Relaxed surfaces of PtTi5O12 (P2/c)

Miller indices refer to the conventional cell with roughly a = 4.5 Å, b = 5.5 Å, c = 14.8 Å, beta = 90.2°. A slab's termination, or an adsorbate's site, needn't be the most stable one. Unless it was free, the lattice is the bulk crystal's, which may come from another functional.

A (110) slab with H2O added as an adsorbate (2 H, 73 O, 6 Pt and 30 Ti atoms), relaxed in r2SCAN+U with the first 36 atoms held:
111
Lattice="7.1457 0 0 0.0355 14.9055 0 0 0 24.1688" pbc="T T F"
O 1.552 5.309 6.11
O 1.614 10.217 6.069
O 1.546 0.276 6.222
O 5.136 2.208 6.237
O 5.162 7.175 6.185
O 5.132 12.118 6.196
O 2.547 7.841 6.79
O 2.512 12.826 6.831
O 6.104 14.474 6.85
O 2.547 2.855 6.855
Pt 0.751 3.708 6.909
O 6.103 4.566 6.869
O 6.121 9.523 6.851
Ti 4.324 8.547 7.011
Ti 0.809 8.867 6.979
Ti 4.326 13.488 7.021
Ti 0.764 13.795 7.01
Ti 4.343 3.639 7.062
O 3.841 5.394 7.616
Ti 2.087 6.182 7.592
O 0.265 7.063 7.634
O 3.782 0.391 7.67
Ti 5.637 1.221 7.705
O 0.204 1.975 7.744
Ti 5.726 6.253 7.69
O 3.838 10.306 7.687
Ti 5.632 11.134 7.697
O 0.232 11.981 7.658
Ti 2.106 1.19 7.763
Pt 2.026 11.144 7.784
O 1.263 4.562 8.549
O 4.75 2.826 8.628
O 4.805 7.826 8.601
O 1.27 9.474 8.62
O 4.801 12.779 8.608
O 1.239 14.497 8.616
O 5.811 0.349 9.617
O 2.247 2.036 9.632
O 5.844 5.401 9.576
O 2.257 7.05 9.596
O 5.847 10.269 9.553
O 2.301 12.04 9.616
O 6.862 2.839 10.416
Ti 1.492 3.622 10.352
Pt 5.081 3.717 10.372
O 3.263 4.543 10.397
O 6.855 7.813 10.432
Ti 5.011 8.717 10.406
O 6.868 12.826 10.416
Ti 1.426 13.598 10.382
Ti 4.996 13.713 10.375
Ti 1.425 8.592 10.466
O 3.281 9.526 10.494
O 3.298 14.478 10.458
O 0.942 0.365 11.246
O 4.518 2.016 11.245
O 0.965 5.316 11.161
Ti 6.414 6.124 11.248
Ti 2.831 6.246 11.186
O 4.538 7.026 11.221
O 4.521 11.994 11.25
Ti 6.382 1.125 11.288
O 0.98 10.295 11.264
Pt 6.306 11.123 11.288
Ti 2.765 11.178 11.288
Ti 2.832 1.231 11.383
O 1.925 2.809 12.055
O 5.547 4.573 12.102
O 1.99 7.793 12.062
O 5.549 9.433 12.086
O 1.991 12.798 12.051
O 5.571 14.49 12.054
O 2.971 5.354 13.037
O 6.63 12.026 13.037
O 2.989 0.388 13.12
O 6.576 2.064 13.058
O 6.584 7.009 13.06
O 2.984 10.262 13.114
O 4.016 2.853 13.903
Pt 2.217 3.685 13.873
Ti 5.711 3.706 13.895
O 4.026 12.879 13.928
Ti 2.147 13.706 13.862
O 0.401 4.515 14.007
O 3.979 7.754 14.044
Ti 5.67 8.592 13.991
Ti 5.741 13.629 13.967
O 0.45 14.464 14.015
Ti 2.151 8.652 14.071
O 0.4 9.442 14.056
Ti 7.034 1.36 14.648
Ti 7.056 6.274 14.641
Ti 7.056 11.217 14.599
Ti 3.426 5.975 14.666
Pt 3.484 11.14 14.746
O 5.271 0.361 14.846
O 1.69 2.019 14.828
O 5.253 5.305 14.799
O 5.284 10.276 14.79
O 1.697 12.001 14.781
Ti 3.464 1.075 14.9
O 1.697 6.973 14.875
O 6.245 12.63 15.429
O 6.212 2.726 15.49
O 6.228 7.651 15.481
O 2.691 9.531 15.544
O 2.684 14.54 15.492
O 2.683 4.564 15.619
H 4.815 2.508 16.43
H 3.377 3.126 16.443
O 3.861 2.272 16.58

A (110) slab with H2O added as an adsorbate (2 H, 73 O, 6 Pt and 30 Ti atoms), relaxed in r2SCAN+U with the first 36 atoms held:
111
Lattice="7.1457 0 0 0.0355 14.9055 0 0 0 24.1688" pbc="T T F"
O 1.552 5.309 6.11
O 1.614 10.217 6.069
O 1.546 0.276 6.222
O 5.136 2.208 6.237
O 5.162 7.175 6.185
O 5.132 12.118 6.196
O 2.547 7.841 6.79
O 2.512 12.826 6.831
O 6.104 14.474 6.85
O 2.547 2.855 6.855
Pt 0.751 3.708 6.909
O 6.103 4.566 6.869
O 6.121 9.523 6.851
Ti 4.324 8.547 7.011
Ti 0.809 8.867 6.979
Ti 4.326 13.488 7.021
Ti 0.764 13.795 7.01
Ti 4.343 3.639 7.062
O 3.841 5.394 7.616
Ti 2.087 6.182 7.592
O 0.265 7.063 7.634
O 3.782 0.391 7.67
Ti 5.637 1.221 7.705
O 0.204 1.975 7.744
Ti 5.726 6.253 7.69
O 3.838 10.306 7.687
Ti 5.632 11.134 7.697
O 0.232 11.981 7.658
Ti 2.106 1.19 7.763
Pt 2.026 11.144 7.784
O 1.263 4.562 8.549
O 4.75 2.826 8.628
O 4.805 7.826 8.601
O 1.27 9.474 8.62
O 4.801 12.779 8.608
O 1.239 14.497 8.616
O 5.85 10.268 9.547
O 5.804 0.354 9.617
O 2.248 2.054 9.62
O 5.842 5.403 9.579
O 2.253 7.029 9.635
O 2.303 12.042 9.611
O 6.861 2.85 10.419
Ti 1.468 3.675 10.379
Pt 5.074 3.721 10.384
O 3.256 4.556 10.43
O 6.844 7.807 10.438
Ti 1.429 8.547 10.432
Ti 5.003 8.716 10.378
O 6.868 12.826 10.41
Ti 1.432 13.59 10.392
Ti 4.996 13.706 10.379
O 3.297 14.478 10.44
O 3.285 9.512 10.489
O 0.936 0.371 11.23
O 0.956 5.319 11.195
O 4.535 7.03 11.226
O 0.987 10.29 11.25
O 4.522 11.992 11.242
Ti 6.373 1.127 11.291
Ti 2.801 1.26 11.281
O 4.513 2.019 11.256
Ti 6.375 6.113 11.263
Ti 2.846 6.228 11.31
Pt 6.314 11.123 11.279
Ti 2.749 11.167 11.286
O 1.986 12.789 12.048
O 1.939 2.816 12.053
O 5.526 4.576 12.12
O 1.972 7.809 12.08
O 5.545 9.445 12.073
O 5.574 14.485 12.053
O 2.991 0.334 13.049
O 6.633 12.01 13.038
O 6.574 2.069 13.053
O 2.964 5.421 13.133
O 6.585 7.017 13.061
O 2.969 10.287 13.116
Pt 2.206 3.715 13.877
O 3.976 7.798 13.925
Ti 5.618 8.588 13.891
O 4.025 12.845 13.94
Ti 2.13 13.639 13.918
O 3.996 2.867 14.008
Ti 5.738 3.714 13.976
O 0.389 4.549 13.988
Ti 2.124 8.638 13.997
O 0.403 9.442 14.035
Ti 5.738 13.613 13.968
O 0.449 14.439 14.008
Ti 3.461 1.05 14.648
Ti 7.052 1.352 14.633
Ti 7.038 11.191 14.6
Ti 7.056 6.305 14.654
O 5.268 0.362 14.808
O 1.714 2.01 14.814
O 5.264 5.317 14.85
O 5.282 10.25 14.794
Pt 3.488 11.105 14.769
O 1.69 11.966 14.826
Ti 3.441 6.01 14.9
O 1.667 7.024 14.885
O 6.239 12.615 15.431
O 2.69 14.565 15.446
O 6.243 2.716 15.467
O 6.189 7.675 15.489
O 2.711 9.468 15.545
O 2.597 4.599 15.603
H 4.855 7.4 16.41
H 3.429 8.022 16.507
O 3.9 7.163 16.597

A (110) slab with H2O added as an adsorbate (2 H, 73 O, 6 Pt and 30 Ti atoms), relaxed in r2SCAN+U with the first 36 atoms held:
111
Lattice="7.1457 0 0 0.0355 14.9055 0 0 0 24.1688" pbc="T T F"
O 1.552 5.309 6.11
O 1.614 10.217 6.069
O 1.546 0.276 6.222
O 5.136 2.208 6.237
O 5.162 7.175 6.185
O 5.132 12.118 6.196
O 2.547 7.841 6.79
O 2.512 12.826 6.831
O 6.104 14.474 6.85
O 2.547 2.855 6.855
Pt 0.751 3.708 6.909
O 6.103 4.566 6.869
O 6.121 9.523 6.851
Ti 4.324 8.547 7.011
Ti 0.809 8.867 6.979
Ti 4.326 13.488 7.021
Ti 0.764 13.795 7.01
Ti 4.343 3.639 7.062
O 3.841 5.394 7.616
Ti 2.087 6.182 7.592
O 0.265 7.063 7.634
O 3.782 0.391 7.67
Ti 5.637 1.221 7.705
O 0.204 1.975 7.744
Ti 5.726 6.253 7.69
O 3.838 10.306 7.687
Ti 5.632 11.134 7.697
O 0.232 11.981 7.658
Ti 2.106 1.19 7.763
Pt 2.026 11.144 7.784
O 1.263 4.562 8.549
O 4.75 2.826 8.628
O 4.805 7.826 8.601
O 1.27 9.474 8.62
O 4.801 12.779 8.608
O 1.239 14.497 8.616
O 5.808 0.354 9.617
O 2.251 2.05 9.619
O 5.839 5.405 9.584
O 2.253 7.042 9.597
O 5.851 10.274 9.555
O 2.297 12.031 9.621
O 6.865 2.847 10.421
Ti 1.485 3.68 10.383
Pt 5.077 3.719 10.382
O 3.258 4.547 10.406
O 6.844 7.812 10.434
Ti 5.014 8.724 10.4
O 6.866 12.833 10.412
Ti 1.455 13.553 10.365
Ti 5.006 13.708 10.362
O 3.304 14.471 10.445
Ti 1.41 8.588 10.461
O 3.282 9.521 10.482
O 0.94 0.364 11.226
O 0.954 5.32 11.176
Ti 2.819 6.271 11.206
O 4.537 7.034 11.231
O 4.519 11.998 11.244
Ti 6.408 1.14 11.282
Ti 2.807 1.259 11.273
O 4.516 2.015 11.255
Ti 6.369 6.126 11.268
O 0.98 10.295 11.262
Pt 6.308 11.129 11.287
Ti 2.784 11.122 11.363
O 1.983 7.791 12.047
O 1.94 2.806 12.058
O 5.534 4.575 12.118
O 5.546 9.445 12.086
O 1.991 12.793 12.062
O 5.58 14.489 12.059
O 2.97 5.37 13.049
O 6.642 12.034 13.042
O 2.988 0.354 13.062
O 6.583 2.071 13.06
O 6.579 7.041 13.062
O 2.985 10.295 13.127
Pt 2.218 3.703 13.892
O 4.047 12.881 13.893
Ti 2.114 13.647 13.852
Ti 5.734 13.661 13.891
O 4.013 2.86 14.028
Ti 5.748 3.733 13.97
O 0.405 4.547 13.985
Ti 5.669 8.62 13.989
O 0.466 14.459 14.007
O 3.979 7.816 14.053
Ti 2.189 8.739 14.114
O 0.402 9.49 14.069
Ti 7.051 1.374 14.648
Ti 7.079 6.321 14.643
Ti 7.033 11.231 14.616
Ti 3.461 1.045 14.668
Ti 3.423 6.004 14.681
O 5.282 0.373 14.813
O 5.263 5.341 14.805
O 5.283 10.308 14.813
Pt 3.482 11.188 14.813
O 1.677 12.029 14.826
O 1.73 2.016 14.855
O 1.7 7.035 14.86
O 6.255 2.737 15.477
O 6.236 7.684 15.48
O 6.225 12.672 15.453
O 2.739 14.53 15.474
O 2.63 4.649 15.598
O 2.677 9.572 15.618
H 4.917 12.442 16.328
H 3.462 13.041 16.457
O 3.958 12.194 16.555

A (110) slab with NH3 added as an adsorbate (3 H, 1 N, 72 O, 6 Pt and 30 Ti atoms), relaxed in r2SCAN+U with the first 36 atoms held:
112
Lattice="7.1457 0 0 0.0355 14.9055 0 0 0 24.1688" pbc="T T F"
O 1.552 5.309 6.11
O 1.614 10.217 6.069
O 1.546 0.276 6.222
O 5.136 2.208 6.237
O 5.162 7.175 6.185
O 5.132 12.118 6.196
O 2.547 7.841 6.79
O 2.512 12.826 6.831
O 6.104 14.474 6.85
O 2.547 2.855 6.855
Pt 0.751 3.708 6.909
O 6.103 4.566 6.869
O 6.121 9.523 6.851
Ti 4.324 8.547 7.011
Ti 0.809 8.867 6.979
Ti 4.326 13.488 7.021
Ti 0.764 13.795 7.01
Ti 4.343 3.639 7.062
O 3.841 5.394 7.616
Ti 2.087 6.182 7.592
O 0.265 7.063 7.634
O 3.782 0.391 7.67
Ti 5.637 1.221 7.705
O 0.204 1.975 7.744
Ti 5.726 6.253 7.69
O 3.838 10.306 7.687
Ti 5.632 11.134 7.697
O 0.232 11.981 7.658
Ti 2.106 1.19 7.763
Pt 2.026 11.144 7.784
O 1.263 4.562 8.549
O 4.75 2.826 8.628
O 4.805 7.826 8.601
O 1.27 9.474 8.62
O 4.801 12.779 8.608
O 1.239 14.497 8.616
O 5.809 0.351 9.615
O 2.248 2.038 9.633
O 5.842 5.401 9.577
O 2.256 7.049 9.599
O 5.847 10.268 9.553
O 2.302 12.041 9.614
O 6.863 2.842 10.416
Ti 1.493 3.628 10.357
Pt 5.081 3.717 10.377
O 3.263 4.544 10.4
O 6.852 7.81 10.436
Ti 5.013 8.713 10.404
O 6.869 12.826 10.413
Ti 1.426 13.598 10.384
Ti 4.994 13.711 10.372
Ti 1.416 8.588 10.465
O 3.283 9.524 10.494
O 3.299 14.477 10.453
O 0.941 0.367 11.243
O 0.964 5.316 11.164
Ti 2.826 6.248 11.189
O 4.536 7.026 11.223
O 4.522 11.996 11.247
Ti 6.381 1.128 11.281
O 4.517 2.019 11.252
Ti 6.4 6.11 11.254
O 0.981 10.295 11.263
Pt 6.307 11.123 11.285
Ti 2.766 11.175 11.279
Ti 2.829 1.234 11.375
O 1.994 12.798 12.05
O 1.933 2.81 12.061
O 5.541 4.571 12.112
O 1.989 7.796 12.064
O 5.548 9.436 12.086
O 5.574 14.489 12.053
O 6.571 2.069 13.048
O 2.972 5.358 13.042
O 6.635 12.026 13.035
O 2.994 0.381 13.107
O 6.579 7.02 13.059
O 2.986 10.27 13.111
Pt 2.214 3.693 13.883
Ti 5.726 3.705 13.939
O 4.034 12.879 13.924
Ti 2.16 13.705 13.856
O 4.011 2.857 13.974
O 0.4 4.534 13.987
O 3.977 7.768 14.043
Ti 5.667 8.599 13.985
Ti 5.749 13.626 13.956
O 0.46 14.457 14.002
Ti 2.154 8.661 14.064
O 0.402 9.449 14.051
Ti 7.05 1.355 14.622
Ti 7.06 6.289 14.637
Ti 7.063 11.219 14.596
Ti 3.428 5.982 14.669
Pt 3.488 11.143 14.746
O 5.287 0.357 14.844
O 1.697 2.013 14.821
O 5.256 5.314 14.815
O 5.288 10.282 14.794
O 1.701 12.003 14.784
Ti 3.489 1.071 14.884
O 1.694 6.994 14.87
O 6.252 12.634 15.428
O 6.257 2.728 15.475
O 6.228 7.663 15.481
O 2.689 9.538 15.546
O 2.694 14.54 15.491
O 2.638 4.612 15.618
H 3.29 3.057 16.648
N 3.783 2.164 16.758
H 4.774 2.389 16.827
H 3.469 1.702 17.603

A (110) slab with NH3 added as an adsorbate (3 H, 1 N, 72 O, 6 Pt and 30 Ti atoms), relaxed in r2SCAN+U with the first 36 atoms held:
112
Lattice="7.1457 0 0 0.0355 14.9055 0 0 0 24.1688" pbc="T T F"
O 1.552 5.309 6.11
O 1.614 10.217 6.069
O 1.546 0.276 6.222
O 5.136 2.208 6.237
O 5.162 7.175 6.185
O 5.132 12.118 6.196
O 2.547 7.841 6.79
O 2.512 12.826 6.831
O 6.104 14.474 6.85
O 2.547 2.855 6.855
Pt 0.751 3.708 6.909
O 6.103 4.566 6.869
O 6.121 9.523 6.851
Ti 4.324 8.547 7.011
Ti 0.809 8.867 6.979
Ti 4.326 13.488 7.021
Ti 0.764 13.795 7.01
Ti 4.343 3.639 7.062
O 3.841 5.394 7.616
Ti 2.087 6.182 7.592
O 0.265 7.063 7.634
O 3.782 0.391 7.67
Ti 5.637 1.221 7.705
O 0.204 1.975 7.744
Ti 5.726 6.253 7.69
O 3.838 10.306 7.687
Ti 5.632 11.134 7.697
O 0.232 11.981 7.658
Ti 2.106 1.19 7.763
Pt 2.026 11.144 7.784
O 1.263 4.562 8.549
O 4.75 2.826 8.628
O 4.805 7.826 8.601
O 1.27 9.474 8.62
O 4.801 12.779 8.608
O 1.239 14.497 8.616
O 5.85 10.268 9.548
O 5.806 0.353 9.616
O 2.25 2.054 9.619
O 5.84 5.403 9.577
O 2.252 7.031 9.632
O 2.303 12.042 9.611
O 6.863 2.85 10.419
Ti 1.471 3.679 10.379
Pt 5.076 3.721 10.382
O 3.258 4.556 10.422
O 6.847 7.808 10.437
Ti 1.432 8.551 10.438
Ti 5.011 8.72 10.389
O 6.869 12.826 10.41
Ti 1.432 13.59 10.39
Ti 4.997 13.705 10.379
O 3.299 14.478 10.439
O 3.285 9.516 10.488
O 0.94 0.371 11.229
O 0.956 5.32 11.19
O 4.536 7.031 11.23
O 4.522 11.992 11.242
Ti 6.376 1.128 11.286
Ti 2.803 1.262 11.276
O 4.517 2.018 11.256
Ti 6.374 6.117 11.258
Ti 2.845 6.232 11.3
O 0.986 10.291 11.252
Pt 6.312 11.122 11.281
Ti 2.751 11.164 11.283
O 1.989 12.792 12.049
O 1.946 2.817 12.053
O 5.531 4.574 12.118
O 1.983 7.811 12.081
O 5.544 9.442 12.081
O 5.577 14.486 12.052
O 2.998 0.339 13.046
O 6.634 12.016 13.036
O 6.582 2.068 13.051
O 2.967 5.412 13.11
O 6.576 7.021 13.051
O 2.977 10.283 13.114
Pt 2.217 3.715 13.878
Ti 5.638 8.589 13.934
O 4.034 12.857 13.931
Ti 2.135 13.645 13.906
O 4.008 2.868 14.012
Ti 5.748 3.709 13.964
O 0.4 4.541 13.976
O 3.979 7.795 13.995
Ti 2.137 8.644 14.019
O 0.403 9.45 14.034
Ti 5.745 13.62 13.966
O 0.457 14.445 14.003
Ti 3.47 1.05 14.645
Ti 7.062 1.356 14.633
Ti 7.066 6.299 14.631
Ti 7.042 11.197 14.596
O 5.278 0.367 14.812
O 1.726 2.014 14.82
O 5.276 5.312 14.841
O 5.283 10.262 14.802
Pt 3.487 11.12 14.761
O 1.692 11.979 14.818
Ti 3.457 6.002 14.869
O 1.672 7.017 14.868
O 6.247 12.625 15.431
O 2.697 14.568 15.444
O 6.256 2.719 15.469
O 6.232 7.674 15.478
O 2.686 9.506 15.548
O 2.6 4.6 15.61
H 3.309 7.952 16.722
N 3.807 7.061 16.777
H 4.801 7.294 16.771
H 3.568 6.595 17.643

A (110) slab with NH3 added as an adsorbate (3 H, 1 N, 72 O, 6 Pt and 30 Ti atoms), relaxed in r2SCAN+U with the first 36 atoms held:
112
Lattice="7.1457 0 0 0.0355 14.9055 0 0 0 24.1688" pbc="T T F"
O 1.552 5.309 6.11
O 1.614 10.217 6.069
O 1.546 0.276 6.222
O 5.136 2.208 6.237
O 5.162 7.175 6.185
O 5.132 12.118 6.196
O 2.547 7.841 6.79
O 2.512 12.826 6.831
O 6.104 14.474 6.85
O 2.547 2.855 6.855
Pt 0.751 3.708 6.909
O 6.103 4.566 6.869
O 6.121 9.523 6.851
Ti 4.324 8.547 7.011
Ti 0.809 8.867 6.979
Ti 4.326 13.488 7.021
Ti 0.764 13.795 7.01
Ti 4.343 3.639 7.062
O 3.841 5.394 7.616
Ti 2.087 6.182 7.592
O 0.265 7.063 7.634
O 3.782 0.391 7.67
Ti 5.637 1.221 7.705
O 0.204 1.975 7.744
Ti 5.726 6.253 7.69
O 3.838 10.306 7.687
Ti 5.632 11.134 7.697
O 0.232 11.981 7.658
Ti 2.106 1.19 7.763
Pt 2.026 11.144 7.784
O 1.263 4.562 8.549
O 4.75 2.826 8.628
O 4.805 7.826 8.601
O 1.27 9.474 8.62
O 4.801 12.779 8.608
O 1.239 14.497 8.616
O 5.808 0.365 9.627
O 2.252 2.053 9.617
O 5.842 5.401 9.579
O 2.254 7.048 9.603
O 5.852 10.27 9.551
O 2.299 12.041 9.614
Ti 5.033 13.757 10.342
O 6.864 2.843 10.44
Ti 1.472 3.671 10.381
Pt 5.08 3.716 10.38
O 3.26 4.548 10.401
O 6.851 7.812 10.438
Ti 5.016 8.724 10.4
O 6.865 12.831 10.414
Ti 1.432 13.593 10.382
O 3.297 14.479 10.437
Ti 1.416 8.599 10.472
O 3.285 9.524 10.492
O 0.94 0.368 11.232
O 0.958 5.323 11.173
Ti 2.826 6.257 11.195
O 4.54 7.03 11.227
O 4.525 11.998 11.242
Ti 2.814 1.256 11.266
O 4.524 2.017 11.264
Ti 6.375 6.125 11.258
O 0.984 10.297 11.262
Pt 6.307 11.126 11.285
Ti 2.793 11.184 11.282
Ti 6.409 1.166 11.402
O 1.989 12.795 12.05
O 1.939 2.804 12.055
O 5.546 4.565 12.115
O 1.99 7.799 12.067
O 5.548 9.44 12.087
O 5.574 14.489 12.065
O 2.991 0.345 13.044
O 2.974 5.356 13.037
O 6.629 12.024 13.037
O 6.581 2.022 13.123
O 6.583 7.023 13.061
O 2.976 10.278 13.116
Pt 2.224 3.694 13.891
Ti 5.783 3.671 13.928
O 4.041 12.869 13.925
Ti 5.731 13.647 13.918
Ti 2.104 13.655 13.866
O 4.021 2.854 14.013
O 0.412 4.52 13.985
O 3.981 7.781 14.039
Ti 5.666 8.595 13.979
O 0.459 14.451 13.978
Ti 2.15 8.657 14.078
O 0.399 9.46 14.066
Ti 3.469 1.048 14.638
Ti 7.055 6.287 14.644
Ti 7.028 11.219 14.604
Ti 3.452 5.97 14.669
O 5.256 0.364 14.822
O 5.276 5.306 14.785
O 5.28 10.286 14.8
Pt 3.483 11.141 14.753
O 1.689 12 14.813
Ti 7.064 1.334 14.873
O 1.733 2.027 14.868
O 1.695 6.994 14.865
O 6.259 12.663 15.439
O 6.248 2.754 15.525
O 6.227 7.661 15.481
O 2.708 14.559 15.451
O 2.643 4.63 15.601
O 2.687 9.537 15.559
N 0.24 0.211 16.736
H 6.899 14.243 16.651
H 1.267 14.873 16.736
H 7.135 0.679 17.599

A (110) slab with NH3 added as an adsorbate (3 H, 1 N, 72 O, 6 Pt and 30 Ti atoms), relaxed in r2SCAN+U with the first 36 atoms held:
112
Lattice="7.1457 0 0 0.0355 14.9055 0 0 0 24.1688" pbc="T T F"
O 1.552 5.309 6.11
O 1.614 10.217 6.069
O 1.546 0.276 6.222
O 5.136 2.208 6.237
O 5.162 7.175 6.185
O 5.132 12.118 6.196
O 2.547 7.841 6.79
O 2.512 12.826 6.831
O 6.104 14.474 6.85
O 2.547 2.855 6.855
Pt 0.751 3.708 6.909
O 6.103 4.566 6.869
O 6.121 9.523 6.851
Ti 4.324 8.547 7.011
Ti 0.809 8.867 6.979
Ti 4.326 13.488 7.021
Ti 0.764 13.795 7.01
Ti 4.343 3.639 7.062
O 3.841 5.394 7.616
Ti 2.087 6.182 7.592
O 0.265 7.063 7.634
O 3.782 0.391 7.67
Ti 5.637 1.221 7.705
O 0.204 1.975 7.744
Ti 5.726 6.253 7.69
O 3.838 10.306 7.687
Ti 5.632 11.134 7.697
O 0.232 11.981 7.658
Ti 2.106 1.19 7.763
Pt 2.026 11.144 7.784
O 1.263 4.562 8.549
O 4.75 2.826 8.628
O 4.805 7.826 8.601
O 1.27 9.474 8.62
O 4.801 12.779 8.608
O 1.239 14.497 8.616
O 5.808 0.353 9.619
O 2.251 2.05 9.62
O 5.84 5.404 9.582
O 2.252 7.044 9.594
O 5.851 10.273 9.553
O 2.295 12.033 9.619
O 6.865 2.846 10.423
Ti 1.481 3.678 10.384
Pt 5.077 3.718 10.382
O 3.258 4.547 10.404
O 6.845 7.814 10.434
Ti 5.01 8.726 10.398
O 6.866 12.832 10.412
Ti 1.461 13.547 10.365
Ti 5.008 13.706 10.367
O 3.304 14.471 10.444
Ti 1.41 8.593 10.459
O 3.283 9.522 10.476
O 0.942 0.365 11.226
O 0.955 5.322 11.174
Ti 2.819 6.27 11.198
O 4.537 7.034 11.228
O 4.519 11.999 11.248
Ti 6.407 1.131 11.283
Ti 2.807 1.257 11.271
O 4.516 2.015 11.255
Ti 6.369 6.127 11.261
O 0.979 10.296 11.259
Pt 6.307 11.129 11.284
Ti 2.787 11.119 11.379
O 1.987 7.794 12.048
O 1.942 2.807 12.06
O 5.536 4.575 12.117
O 5.545 9.446 12.089
O 1.995 12.792 12.068
O 5.58 14.486 12.064
O 2.975 5.374 13.041
O 6.634 12.034 13.036
O 2.998 0.345 13.059
O 6.583 2.076 13.056
O 6.581 7.044 13.059
O 2.994 10.295 13.114
Pt 2.222 3.71 13.889
O 4.045 12.876 13.938
Ti 2.121 13.649 13.864
Ti 5.739 13.655 13.918
O 4.015 2.868 14.027
Ti 5.751 3.736 13.968
O 0.408 4.552 13.98
Ti 5.677 8.619 13.985
O 0.468 14.464 13.998
O 3.987 7.821 14.052
Ti 2.195 8.745 14.092
O 0.414 9.483 14.056
Ti 7.057 1.377 14.639
Ti 7.087 6.323 14.635
Ti 7.034 11.23 14.602
Ti 3.465 1.05 14.66
Ti 3.428 6.008 14.67
O 5.285 0.376 14.822
O 1.733 2.026 14.848
O 5.268 5.345 14.804
O 1.707 7.039 14.846
O 5.295 10.298 14.842
Pt 3.482 11.17 14.843
O 1.681 12.019 14.838
O 6.27 12.674 15.446
O 6.261 2.739 15.475
O 6.246 7.685 15.482
O 2.719 14.559 15.473
O 2.633 4.659 15.596
O 2.673 9.549 15.636
N 3.874 12.058 16.634
H 4.868 12.324 16.592
H 3.308 12.909 16.679
H 3.671 11.434 17.407

A (110) slab (72 O, 6 Pt and 30 Ti atoms), relaxed in r2SCAN+U with the first 36 atoms held:
108
Lattice="7.1457 0 0 0.0355 14.9055 0 0 0 24.1688" pbc="T T F"
O 1.552 5.309 6.11
O 1.614 10.217 6.069
O 1.546 0.276 6.222
O 5.136 2.208 6.237
O 5.162 7.175 6.185
O 5.132 12.118 6.196
O 2.547 7.841 6.79
O 2.512 12.826 6.831
O 6.104 14.474 6.85
O 2.547 2.855 6.855
Pt 0.751 3.708 6.909
O 6.103 4.566 6.869
O 6.121 9.523 6.851
Ti 4.324 8.547 7.011
Ti 0.809 8.867 6.979
Ti 4.326 13.488 7.021
Ti 0.764 13.795 7.01
Ti 4.343 3.639 7.062
O 3.841 5.394 7.616
Ti 2.087 6.182 7.592
O 0.265 7.063 7.634
O 3.782 0.391 7.67
Ti 5.637 1.221 7.705
O 0.204 1.975 7.744
Ti 5.726 6.253 7.69
O 3.838 10.306 7.687
Ti 5.632 11.134 7.697
O 0.232 11.981 7.658
Ti 2.106 1.19 7.763
Pt 2.026 11.144 7.784
O 1.263 4.562 8.549
O 4.75 2.826 8.628
O 4.805 7.826 8.601
O 1.27 9.474 8.62
O 4.801 12.779 8.608
O 1.239 14.497 8.616
O 5.809 0.355 9.618
O 2.252 2.05 9.62
O 5.842 5.405 9.581
O 2.254 7.046 9.603
O 5.849 10.271 9.552
O 2.302 12.038 9.615
O 6.864 2.848 10.421
Ti 1.472 3.669 10.379
Pt 5.079 3.721 10.38
O 3.259 4.55 10.404
O 6.849 7.813 10.439
Ti 5.012 8.724 10.4
O 6.867 12.826 10.413
Ti 1.431 13.589 10.39
Ti 5.004 13.715 10.372
O 3.3 14.476 10.438
Ti 1.413 8.587 10.464
O 3.283 9.524 10.493
O 0.941 0.368 11.23
O 0.958 5.32 11.174
Ti 2.828 6.257 11.203
O 4.538 7.031 11.228
O 4.523 11.996 11.247
Ti 6.382 1.129 11.298
Ti 2.81 1.257 11.281
O 4.519 2.019 11.256
Ti 6.375 6.119 11.267
O 0.982 10.294 11.263
Pt 6.308 11.124 11.288
Ti 2.769 11.175 11.288
O 1.99 12.794 12.049
O 1.939 2.806 12.054
O 5.538 4.573 12.116
O 1.987 7.798 12.064
O 5.546 9.439 12.086
O 5.578 14.49 12.052
O 2.971 5.369 13.047
O 6.636 12.019 13.041
O 3 0.348 13.053
O 6.585 2.065 13.061
O 6.582 7.019 13.066
O 2.98 10.281 13.119
Pt 2.215 3.701 13.885
O 4.035 12.87 13.927
Ti 2.133 13.654 13.906
O 4.009 2.863 14.011
Ti 5.753 3.712 13.971
O 0.402 4.537 13.981
O 3.975 7.782 14.034
Ti 5.66 8.591 13.977
Ti 5.748 13.623 13.966
O 0.457 14.453 14
Ti 2.153 8.663 14.074
O 0.399 9.45 14.051
Ti 7.059 1.357 14.648
Ti 7.041 11.204 14.607
Ti 3.476 1.049 14.659
Ti 3.43 5.979 14.687
Ti 7.063 6.298 14.656
O 5.28 0.37 14.821
O 1.728 2.019 14.839
O 5.264 5.322 14.817
O 5.282 10.278 14.798
Pt 3.488 11.137 14.76
O 1.692 11.989 14.814
O 1.693 7.004 14.877
O 6.249 12.635 15.432
O 2.693 14.569 15.447
O 6.254 2.725 15.473
O 6.224 7.669 15.481
O 2.625 4.63 15.599
O 2.688 9.534 15.559
